Relaxed structures from a DFT study of gaseous Ru(C2H4)(CO); name: carbonyl(ethylene)ruthenium

They can include metastable forms and fragments. An ion may have rearranged or come apart. Learned potentials proposed many of the starting structures.

The neutral form of Ru(C2H4)(CO) (3 C, 4 H, 1 O and 1 Ru atoms, singlet), relaxed in ωB97X-D3(BJ):
9
pbc="F F F"
Ru -0.433 0.085 -1.409
C -0.212 0.896 0.46
C -0.756 -0.432 0.548
H -0.881 1.75 0.586
H 0.796 1.101 0.807
H -1.825 -0.554 0.737
H -0.163 -1.242 0.961
C 1.203 -0.585 -1.388
O 2.271 -1.019 -1.301

The cation of Ru(C2H4)(CO) (3 C, 4 H, 1 O and 1 Ru atoms, charge +1, doublet), relaxed in ωB97X-D3(BJ):
9
pbc="F F F"
Ru -0.492 -0.002 -1.411
C -0.228 0.92 0.46
C -0.744 -0.375 0.643
H -0.898 1.779 0.473
H 0.809 1.139 0.689
H -1.813 -0.518 0.797
H -0.112 -1.174 1.015
C 1.213 -0.68 -1.373
O 2.263 -1.09 -1.293

The anion of Ru(C2H4)(CO) (3 C, 4 H, 1 O and 1 Ru atoms, charge -1, doublet), relaxed in ωB97X-D3(BJ):
9
pbc="F F F"
Ru -0.121 -0.987 -0.544
C 0.088 0.807 0.44
C 1.364 0.555 -0.178
H -0.028 0.689 1.518
H -0.575 1.568 0.027
H 2.205 0.263 0.452
H 1.654 1.149 -1.046
C -1.753 -1.8 -0.409
O -2.833 -2.245 -0.258
